Relaxed structures from a DFT study of an N vacancy near the interface of amorphous Al2O3 on amorphous Si3N4

They can include metastable forms and reference structures, such as a clean host or a free molecule. Learned potentials proposed many of the starting structures, and made any amorphous part.

A periodic cell (Al52N71O78Si54, charge +3), relaxed in r2SCAN:
255
Lattice="11 0 0 0 11 0 0 0 22.616" pbc="T T T"
Si 5.821 1.043 0.059
Si 0.876 6.144 0.121
O 0.087 4.677 0.227
N 4.638 4.864 0.163
N 10.78 1.93 0.404
N 0.13 10.212 0.428
O 0.075 7.491 0.536
N 2.358 3.206 0.738
Si 10.168 8.837 0.701
Al 2.027 9.853 0.7
O 8.612 0.628 1.041
Si 3.197 1.716 1.029
Al 9.005 2.371 1.075
Si 5.856 5.499 1.087
N 2.253 5.974 1.11
Si 3.249 4.584 1.188
N 2.011 0.576 1.309
Si 3.338 7.279 1.262
N 6.879 9.239 1.262
Si 0.349 0.617 1.494
N 6.061 0.594 1.705
N 8.882 5.991 1.731
Si 7.538 10.754 1.925
N 2.56 8.62 1.972
N 4.899 6.835 2.091
N 9.55 8.94 2.27
N 6.5 4.743 2.432
Si 5.924 8.373 2.424
N 4.059 1.852 2.517
N 8.907 3.127 2.744
Si 8.229 4.705 2.71
Si 8.726 7.459 2.654
Si 4.872 0.373 3.028
N 3.718 4.463 2.954
N 10.951 0.301 3.124
N 4.849 9.534 3.059
N 7.117 7.543 3.276
Si 5.13 5.333 3.36
Si 3.199 9.26 3.433
Si 9.719 10.111 3.581
N 8.111 10.796 3.576
Si 3.382 2.916 3.704
N 1.694 2.508 3.948
N 2.902 10.937 3.864
Si 1.36 0.824 4.041
N 0.418 4.999 4.239
N 9.321 7.17 4.182
N 5.633 0.704 4.505
Si 8.894 3.077 4.496
N 8.476 4.913 4.5
Si 7.344 6.516 4.678
Si 10.128 5.823 4.801
Si 7.24 0.43 4.945
N 5.765 5.703 4.854
Si 0.742 3.561 4.997
N 2.788 8.773 5.083
N 10.057 9.5 5.147
N 7.695 2.173 5.3
N 4.058 2.792 5.319
N 10.28 2.784 5.514
Si 2.769 10.471 5.585
N 1.213 0.218 5.654
Si 9.289 8.038 5.738
Si 4.928 1.383 5.878
N 7.581 7.506 6.023
N 10.249 6.72 6.276
N 7.222 10.326 6.321
Si 10.912 10.419 6.34
N 1.543 3.708 6.52
Si 5.26 5.583 6.484
Si 2.971 7.828 6.478
N 3.851 0.28 6.6
Si 3.222 3.441 6.691
N 4.659 7.269 6.738
Si 7.2 2.907 6.826
N 9.771 0.507 7.027
N 3.818 4.968 7.037
Si 7.135 8.693 7.111
N 6.057 1.65 7.182
Si 10.063 2.165 7.193
N 1.873 6.714 7.22
N 6.302 4.387 7.289
Si 8.395 10.697 7.521
Si 0.202 6.515 7.608
N 8.824 8.974 7.593
N 0.459 9.421 7.609
N 8.647 2.889 7.824
N 3.186 8.997 7.811
N 3.535 2.526 8.116
Si 3.554 0.824 8.213
Si 0.895 3.926 8.158
Si 2.959 5.841 8.261
Si 4.553 8.029 8.266
N 0.282 2.377 8.469
N 10.717 5.075 8.481
N 6.18 8.461 8.583
Si 10.178 8.857 8.618
Si 1.831 9.658 8.628
N 2.059 0.33 8.796
Si 6.28 1.104 8.832
N 7.63 0.025 9.018
N 10.724 7.379 8.997
Si 6.066 4.064 9.076
N 2.179 4.586 9.067
N 4.782 0.475 9.375
N 3.821 6.894 9.39
Si 8.32 3.259 9.497
N 6.733 2.542 9.575
Si 3.288 3.416 9.61
N 7.528 4.822 9.596
Si 1.2 1.524 9.695
N 4.681 4.31 10.01
Si 10.597 6.042 9.979
N 9.909 9.795 9.957
Si 6.188 8.452 10.325
N 1.612 9.161 10.26
Si 8.384 10.338 10.44
N 2.352 2.438 10.628
Al 3.06 8.117 10.724
N 9.385 3.097 10.824
O 6.3 6.759 10.844
N 4.687 9.108 10.848
Si 7.682 5.768 10.913
O 9.225 6.236 10.921
N 0.275 0.829 10.973
Si 0.295 10.04 10.958
Si 4.577 10.855 10.959
Al 4.586 5.795 11.081
O 0.747 5.901 11.07
N 7.47 9.072 11.219
Si 9.848 1.613 11.569
N 8.643 0.465 11.652
O 3.244 0.109 11.938
O 3.442 6.899 11.957
N 5.671 0.446 12.131
Al 2.64 1.762 12.33
Al 9.222 4.011 12.446
O 7.673 4.998 12.438
O 10.965 9.568 12.42
O 4.98 5.135 12.79
Al 0.942 5.802 12.778
Al 7.353 0.324 12.89
Al 7.277 8.478 12.998
O 3.971 2.77 13.083
O 9.815 2.337 13.19
O 10.553 4.734 13.273
Al 5.351 1.789 13.432
O 1.979 4.442 13.363
Al 4.725 10.268 13.418
Al 4.279 7.297 13.487
O 6.133 7.251 13.476
O 1.406 1.714 13.71
O 1.154 7.207 13.698
Al 9.908 9.731 13.711
Al 6.478 5.492 13.813
O 8.857 8.272 13.799
O 7.086 1.81 13.91
Al 0.608 3.376 13.923
Al 3.679 4.402 13.936
O 3.898 8.895 13.941
O 6.59 9.866 13.921
O 8.721 10.919 14.24
O 4.497 0.623 14.506
O 3.802 6.162 14.747
Al 8.784 1.725 14.834
O 0.237 9.875 14.895
Al 0.958 0.551 15.046
Al 0.845 8.208 14.998
O 7.849 5.96 15.063
O 5.934 4.267 15.151
Al 8.796 7.412 15.382
O 8.732 3.424 15.514
Al 7.437 10.265 15.576
O 10.469 1.28 15.722
O 0.52 3.587 15.699
O 3.377 3.683 15.674
O 10.503 7.374 15.938
O 2.297 0.16 16.106
Al 4.205 0.285 16.205
Al 7.446 4.567 16.172
Al 3.073 6.784 16.183
O 2.151 8.282 16.174
O 8.088 8.759 16.33
O 8.132 0.866 16.416
Al 4.936 3.47 16.523
O 6.006 10.681 16.523
O 1.758 5.694 16.623
Al 10.044 3.545 16.688
Al 1.95 3.937 16.674
O 4.852 1.766 16.935
Al 0.15 6.282 17.162
Al 2.281 9.717 17.227
Al 6.61 1.337 17.302
Al 9.864 0.801 17.353
O 6.786 3.204 17.382
O 9.781 5.168 17.395
O 6.783 5.684 17.509
O 3.939 10.063 17.526
O 4.161 6.84 17.561
O 9.517 2.46 18.012
O 4.54 4.194 18.125
Al 5.849 7.005 18.104
O 9.514 10.185 18.082
Al 8.205 8.92 18.211
O 0.451 0.791 18.331
O 1.441 3.447 18.305
O 6.374 8.623 18.303
Al 5.419 10.138 18.5
O 1.301 9.246 18.576
O 6.742 0.404 18.848
Al 6.309 4.378 18.777
O 0.718 6.41 18.816
O 8.98 7.43 18.836
Al 3.646 6.175 19.153
Al 9.226 5.725 19.32
Al 10.961 10.271 19.259
Al 1.425 1.921 19.364
Al 9.074 3.164 19.548
O 7.9 4.52 19.543
O 3.22 1.814 19.643
Al 3.974 3.384 19.649
O 5.382 6.146 19.732
O 10.307 4.383 19.848
Al 1.257 7.799 19.823
Al 1.065 4.781 19.886
O 3.079 7.684 19.895
O 2.921 4.811 19.961
O 4.451 10.252 20.023
O 8.013 9.396 20.157
Al 7.922 0.265 20.255
O 5.654 3.448 20.266
O 9.771 0.259 20.438
O 10.876 8.778 20.428
O 8.077 2.08 20.505
Al 9.252 8.11 20.595
O 1.371 0.533 20.665
Al 3.268 0.371 20.845
O 1.093 3.126 20.907
Al 4.048 8.788 21.003
O 1.123 6.282 21.143
O 9.116 6.377 21.09
O 5.812 8.254 21.236
Al 6.894 3.005 21.475
Al 5.309 6.53 21.528
Al 10.924 0.49 21.673
O 6.744 10.987 21.712
O 2.838 9.783 21.804
Al 7.101 9.204 21.985
N 4.163 1.163 22.334
O 8.886 8.672 22.307
O 3.912 7.489 22.356
Si 0.854 3.241 22.534
O 6.816 6.122 22.52
O 8.203 3.729 22.6
Al 8.601 5.552 22.561

A periodic cell (Al52N71O78Si54, charge +3), relaxed in r2SCAN:
255
Lattice="11 0 0 0 11 0 0 0 22.616" pbc="T T T"
Si 5.307 0.278 0.143
Si 0.906 6.178 0.11
O 10.995 4.705 0.168
N 4.473 4.894 0.246
N 10.808 1.87 0.4
N 0.332 10.162 0.412
O 0.028 7.458 0.492
Si 10.243 8.867 0.718
N 2.278 3.294 0.785
Si 5.986 4.731 0.824
Al 2.333 9.958 0.814
O 8.505 0.563 1
Si 3.262 1.883 1.042
Al 9.026 2.242 1.127
N 2.172 6.034 1.197
N 2.122 0.669 1.252
Si 3.122 4.651 1.35
N 6.893 9.12 1.328
Si 3.307 7.314 1.385
Si 0.473 0.598 1.489
N 5.916 0.507 1.695
N 8.835 5.987 1.676
Si 7.426 10.708 1.926
N 2.51 8.659 2.049
N 9.561 8.979 2.24
N 4.733 6.956 2.309
N 6.478 4.666 2.376
N 4.072 1.953 2.544
Si 5.891 8.325 2.507
Si 8.715 7.472 2.62
N 8.906 3.124 2.738
Si 8.235 4.708 2.701
N 3.677 4.525 3.004
N 10.998 0.305 3.092
Si 4.801 0.4 3.094
Si 5.084 5.483 3.25
N 4.868 9.539 3.158
N 7.125 7.439 3.294
Si 3.228 9.246 3.504
Si 9.714 10.142 3.553
N 8.091 10.82 3.551
Si 3.389 2.959 3.751
N 2.937 10.961 3.875
N 1.708 2.52 3.971
Si 1.378 0.852 4.067
N 0.396 4.94 4.131
N 9.495 7.218 4.066
N 5.633 0.756 4.519
Si 8.905 3.1 4.506
N 8.453 4.961 4.459
Si 10.207 5.854 4.72
Si 7.279 6.441 4.708
N 5.723 5.662 4.809
Si 7.235 0.446 4.946
Si 0.739 3.586 5.003
N 2.753 8.793 5.121
N 10.044 9.538 5.128
N 7.704 2.19 5.296
N 4.054 2.816 5.356
N 10.277 2.796 5.524
Si 9.339 8.013 5.622
Si 2.771 10.49 5.612
N 1.21 0.222 5.657
Si 4.932 1.414 5.904
N 7.637 7.494 5.978
N 10.28 6.716 6.225
N 7.228 10.322 6.307
Si 10.902 10.425 6.345
N 1.526 3.732 6.529
Si 5.226 5.547 6.455
Si 2.956 7.823 6.495
N 3.856 0.295 6.614
Si 3.196 3.457 6.717
N 4.653 7.261 6.708
Si 7.205 2.914 6.822
N 9.769 0.514 7.037
N 3.807 4.975 7.07
Si 7.179 8.681 7.079
N 6.076 1.652 7.187
Si 10.066 2.171 7.205
N 6.305 4.391 7.263
N 1.856 6.728 7.252
Si 8.384 10.705 7.522
Si 0.177 6.508 7.596
N 8.814 8.999 7.617
N 0.461 9.423 7.608
N 8.647 2.89 7.828
N 3.199 8.995 7.822
N 3.524 2.529 8.133
Si 3.547 0.837 8.222
Si 0.893 3.927 8.16
Si 4.571 8.014 8.239
Si 2.944 5.838 8.274
N 0.276 2.379 8.49
N 10.704 5.071 8.479
N 6.197 8.444 8.562
Si 10.17 8.865 8.612
Si 1.836 9.652 8.629
N 2.061 0.321 8.808
Si 6.284 1.12 8.831
N 7.634 0.044 9.032
N 10.67 7.371 8.982
Si 6.056 4.073 9.051
N 2.166 4.591 9.094
N 4.787 0.478 9.373
N 3.836 6.897 9.391
Si 8.311 3.26 9.488
N 6.724 2.557 9.581
Si 3.285 3.421 9.613
N 7.523 4.83 9.585
Si 1.202 1.524 9.692
N 4.684 4.313 10.015
Si 10.59 6.036 9.965
N 9.922 9.798 9.965
Si 6.2 8.452 10.302
N 1.615 9.147 10.261
Si 8.396 10.34 10.436
N 2.361 2.428 10.637
Al 3.071 8.117 10.706
N 9.371 3.081 10.825
Si 7.671 5.76 10.907
O 6.302 6.764 10.855
N 4.706 9.109 10.863
Si 4.596 10.853 10.943
N 0.29 0.826 10.99
O 9.233 6.174 10.957
Si 0.307 10.033 10.959
Al 4.578 5.809 11.056
O 0.742 5.929 11.064
N 7.478 9.069 11.213
Si 9.857 1.607 11.568
N 8.667 0.44 11.682
O 3.272 0.082 11.976
O 3.442 6.907 11.96
N 5.681 0.449 12.122
Al 2.638 1.746 12.321
Al 9.222 4.04 12.405
O 7.651 4.989 12.444
O 10.996 9.555 12.431
O 4.96 5.139 12.799
Al 0.931 5.802 12.764
Al 7.348 0.305 12.887
Al 7.262 8.474 12.984
O 3.969 2.756 13.092
O 9.832 2.345 13.199
O 1.958 4.43 13.346
O 10.539 4.743 13.27
Al 5.354 1.774 13.417
Al 4.665 10.267 13.37
O 6.132 7.245 13.495
Al 4.274 7.288 13.494
O 1.408 1.703 13.711
O 1.156 7.176 13.728
Al 9.9 9.73 13.686
Al 6.466 5.487 13.804
O 8.844 8.273 13.807
O 7.085 1.795 13.919
Al 0.578 3.36 13.891
Al 3.652 4.396 13.901
O 6.584 9.859 13.92
O 3.899 8.885 13.973
O 8.72 10.907 14.259
O 4.508 0.603 14.504
Al 8.778 1.715 14.81
O 3.805 6.151 14.771
O 0.22 9.864 14.904
Al 0.957 0.536 15.021
Al 0.83 8.199 15
O 7.838 5.954 15.09
O 5.943 4.257 15.169
Al 8.776 7.415 15.382
O 8.735 3.412 15.511
O 3.35 3.66 15.65
Al 7.419 10.236 15.569
O 10.478 1.27 15.725
O 0.509 3.59 15.68
O 10.482 7.364 15.954
O 2.29 0.154 16.098
Al 4.207 0.263 16.193
Al 7.456 4.55 16.163
Al 3.066 6.778 16.196
O 2.142 8.275 16.177
O 8.126 0.838 16.421
O 8.054 8.733 16.363
Al 4.911 3.441 16.456
O 1.744 5.688 16.628
O 5.999 10.629 16.569
Al 10.048 3.525 16.668
Al 1.935 3.935 16.651
O 4.887 1.749 16.897
Al 0.138 6.268 17.158
Al 2.256 9.717 17.214
Al 9.851 0.763 17.322
Al 6.617 1.304 17.312
O 6.866 3.159 17.384
O 9.779 5.135 17.444
O 6.809 5.668 17.586
O 4.105 6.868 17.63
O 3.898 10.097 17.572
O 9.55 2.421 17.984
O 4.595 4.165 18.052
O 9.484 10.168 18.078
Al 5.809 6.959 18.187
Al 8.169 8.895 18.242
O 1.414 3.445 18.297
O 0.453 0.763 18.383
O 6.334 8.587 18.375
O 1.233 9.215 18.524
Al 5.4 10.121 18.5
Al 6.328 4.289 18.688
O 0.717 6.404 18.822
O 6.706 0.392 18.889
O 8.95 7.397 18.884
Al 10.896 10.227 19.227
Al 1.457 1.908 19.337
Al 9.242 5.691 19.341
Al 3.566 6.349 19.261
O 3.263 1.906 19.525
Al 9.178 3.034 19.541
Al 4.009 3.482 19.592
O 7.911 4.423 19.632
O 5.263 6.2 19.814
Al 1.224 7.825 19.798
O 10.315 4.334 19.874
Al 1.078 4.759 19.854
O 2.914 4.86 19.895
O 3.03 7.857 20.023
O 4.415 10.249 20.085
O 5.67 3.481 20.232
O 8.025 9.399 20.171
Al 7.86 0.253 20.339
O 10.866 8.775 20.427
O 9.834 0.279 20.468
O 8.053 2.079 20.518
Al 9.247 8.082 20.628
O 1.595 0.463 20.734
Al 3.442 0.63 20.766
O 1.112 3.085 20.91
Al 7.202 3.567 21.149
O 1.156 6.244 21.135
O 9.17 6.325 21.124
Al 4.235 8.793 21.173
O 5.915 8.053 21.438
Al 0.061 0.433 21.668
Al 5.224 6.373 21.669
O 6.573 10.836 21.745
O 6.783 5.295 22.101
Al 7.169 9.103 22.127
N 4.246 1.5 22.257
O 8.961 8.723 22.3
O 3.798 7.462 22.402
Si 0.823 3.217 22.538
O 3.954 10.012 22.522
O 8.401 3.587 22.597
Al 9.11 5.333 22.613

A periodic cell (Al52N71O78Si54, charge +2, net moment 1 μB), relaxed in r2SCAN:
255
Lattice="11 0 0 0 11 0 0 0 22.616" pbc="T T T"
Si 5.309 0.265 0.14
Si 0.87 6.147 0.123
O 0.056 4.677 0.172
N 4.499 4.908 0.26
N 10.833 1.857 0.399
N 0.341 10.156 0.41
O 0.026 7.46 0.501
Si 5.986 4.327 0.738
Si 10.25 8.864 0.715
N 2.301 3.276 0.763
Al 2.341 9.944 0.816
O 8.511 0.59 1.004
Si 3.267 1.871 1.031
Al 9.058 2.275 1.104
N 2.171 6.03 1.186
N 2.136 0.652 1.265
Si 3.14 4.652 1.31
Si 3.304 7.302 1.398
N 6.909 9.122 1.357
Si 0.485 0.593 1.484
N 5.92 0.503 1.69
N 8.813 6.008 1.664
Si 7.439 10.726 1.926
N 2.505 8.654 2.059
N 9.554 8.996 2.232
N 6.463 4.642 2.325
N 4.727 6.974 2.333
N 4.08 1.946 2.537
Si 5.887 8.323 2.522
Si 8.709 7.481 2.611
N 8.908 3.139 2.727
Si 8.195 4.714 2.671
N 3.683 4.52 2.977
N 0.004 0.306 3.089
Si 4.81 0.399 3.088
Si 5.118 5.46 3.179
N 4.869 9.549 3.165
N 7.13 7.451 3.314
Si 3.229 9.245 3.501
Si 9.717 10.151 3.545
N 8.099 10.836 3.554
Si 3.394 2.971 3.73
N 2.936 10.963 3.879
N 1.713 2.52 3.968
N 9.539 7.228 4.031
Si 1.382 0.853 4.06
N 0.402 4.936 4.125
N 8.449 4.977 4.441
N 5.637 0.762 4.517
Si 8.902 3.116 4.485
Si 10.205 5.849 4.694
Si 7.257 6.431 4.707
N 5.712 5.649 4.783
Si 7.24 0.457 4.943
Si 0.74 3.583 4.994
N 2.749 8.799 5.123
N 10.041 9.544 5.126
N 7.705 2.204 5.292
N 4.051 2.818 5.348
N 10.272 2.803 5.516
Si 9.355 8.001 5.578
Si 2.768 10.496 5.607
N 1.206 0.229 5.657
Si 4.93 1.419 5.896
N 7.653 7.491 5.97
N 10.282 6.711 6.209
N 7.231 10.327 6.305
Si 10.899 10.43 6.342
Si 5.216 5.544 6.426
N 1.524 3.732 6.525
Si 2.954 7.828 6.491
N 3.856 0.299 6.612
Si 3.194 3.458 6.707
N 4.648 7.26 6.7
Si 7.204 2.923 6.814
N 9.766 0.519 7.038
N 3.804 4.975 7.065
Si 7.195 8.68 7.068
N 6.075 1.659 7.183
Si 10.062 2.178 7.194
N 6.303 4.4 7.255
N 1.854 6.733 7.251
Si 8.381 10.711 7.524
Si 0.172 6.511 7.585
N 8.805 9.012 7.641
N 0.46 9.43 7.61
N 8.645 2.898 7.825
N 3.201 8.995 7.824
N 3.521 2.534 8.13
Si 3.547 0.842 8.218
Si 0.893 3.93 8.152
Si 4.574 8.011 8.23
Si 2.945 5.842 8.267
N 0.274 2.384 8.486
N 10.704 5.074 8.474
N 6.199 8.442 8.553
Si 10.168 8.871 8.612
Si 1.837 9.656 8.628
N 2.064 0.325 8.81
Si 6.283 1.131 8.827
N 7.633 0.058 9.035
Si 6.054 4.085 9.042
N 10.666 7.374 8.975
N 2.165 4.596 9.09
N 4.787 0.487 9.371
N 3.837 6.899 9.389
Si 8.309 3.267 9.484
N 6.72 2.568 9.577
Si 3.284 3.428 9.608
N 7.522 4.838 9.582
Si 1.202 1.531 9.688
N 4.684 4.318 10.015
Si 10.591 6.039 9.959
N 9.926 9.802 9.97
Si 6.202 8.457 10.294
N 1.617 9.152 10.263
Si 8.397 10.347 10.434
N 2.361 2.436 10.637
Al 3.077 8.123 10.704
N 9.368 3.088 10.824
Si 7.671 5.764 10.908
O 6.302 6.769 10.858
N 4.71 9.117 10.857
Si 4.598 10.861 10.94
N 0.29 0.835 10.987
O 9.233 6.178 10.954
Si 0.31 10.042 10.96
Al 4.58 5.813 11.058
O 0.739 5.93 11.062
N 7.481 9.072 11.208
Si 9.856 1.613 11.567
N 8.665 0.449 11.677
O 3.274 0.091 11.968
O 3.446 6.914 11.96
N 5.683 0.456 12.121
Al 2.638 1.753 12.322
Al 9.222 4.042 12.407
O 7.651 4.995 12.448
O 10.997 9.578 12.436
O 4.959 5.15 12.812
Al 0.929 5.807 12.764
Al 7.352 0.313 12.888
Al 7.268 8.476 12.981
O 3.97 2.764 13.095
O 9.832 2.35 13.198
O 10.54 4.747 13.27
Al 5.354 1.777 13.422
O 1.959 4.438 13.354
Al 4.676 10.269 13.368
O 6.139 7.248 13.5
Al 4.278 7.285 13.502
O 1.409 1.705 13.714
O 1.145 7.194 13.711
Al 9.909 9.727 13.7
Al 6.471 5.491 13.82
O 8.849 8.272 13.807
O 7.086 1.798 13.923
Al 0.576 3.364 13.899
Al 3.653 4.401 13.918
O 6.591 9.864 13.912
O 3.904 8.888 13.959
O 8.726 10.911 14.258
O 4.505 0.603 14.5
Al 8.78 1.717 14.826
O 3.808 6.162 14.791
O 0.23 9.859 14.911
Al 0.959 0.536 15.033
Al 0.844 8.193 15.01
O 7.84 5.957 15.104
O 5.95 4.265 15.181
Al 8.783 7.416 15.389
O 8.739 3.409 15.529
Al 7.424 10.241 15.567
O 10.477 1.266 15.735
O 0.504 3.579 15.683
O 3.356 3.666 15.655
O 10.489 7.368 15.956
O 2.297 0.148 16.098
Al 4.213 0.259 16.194
Al 7.462 4.553 16.189
Al 3.075 6.768 16.235
O 2.163 8.274 16.179
O 8.126 0.84 16.425
O 8.059 8.741 16.353
Al 4.918 3.445 16.473
O 1.728 5.686 16.598
O 5.999 10.629 16.551
Al 10.053 3.523 16.695
Al 1.933 3.938 16.651
O 4.884 1.748 16.893
Al 0.133 6.271 17.173
Al 2.264 9.714 17.223
Al 9.854 0.772 17.342
Al 6.612 1.298 17.315
O 6.854 3.155 17.388
O 9.766 5.141 17.431
O 6.815 5.657 17.623
O 3.907 10.097 17.576
O 4.098 6.849 17.68
O 9.541 2.425 18.018
O 4.589 4.163 18.064
O 9.497 10.166 18.067
Al 5.805 6.936 18.244
Al 8.174 8.895 18.232
O 1.405 3.444 18.283
O 0.458 0.765 18.379
O 6.332 8.573 18.365
O 1.245 9.213 18.53
Al 5.399 10.102 18.519
Al 6.326 4.265 18.725
O 0.765 6.408 18.809
O 8.971 7.398 18.847
O 6.7 0.376 18.883
Al 10.909 10.226 19.227
Al 1.445 1.919 19.342
Al 9.18 5.687 19.347
Al 3.573 6.342 19.332
O 3.252 1.894 19.515
Al 9.162 3.044 19.59
Al 3.993 3.473 19.6
O 7.888 4.391 19.672
Al 1.229 7.813 19.823
O 10.301 4.366 19.855
Al 1.058 4.779 19.873
O 2.898 4.844 19.914
O 5.271 6.191 19.87
O 3.032 7.863 20.055
O 8.034 9.396 20.131
O 4.421 10.228 20.097
O 5.65 3.435 20.222
Al 7.864 0.23 20.335
O 10.867 8.777 20.42
O 9.843 0.267 20.465
O 8.041 2.034 20.527
Al 9.245 8.102 20.608
O 1.595 0.445 20.729
Al 3.437 0.616 20.755
O 1.087 3.069 20.888
O 1.128 6.266 21.136
O 9.107 6.368 21.094
Al 7.131 3.438 21.246
Al 4.255 8.766 21.2
O 5.942 8.042 21.468
Al 0.066 0.43 21.669
O 6.583 10.815 21.748
Al 5.28 6.343 21.79
N 4.239 1.474 22.244
O 6.836 5.319 22.161
Al 7.172 9.095 22.168
O 8.964 8.746 22.288
O 3.82 7.462 22.427
Si 0.832 3.223 22.535
O 8.509 3.594 22.541
O 3.977 9.994 22.542
Al 8.746 5.426 22.555
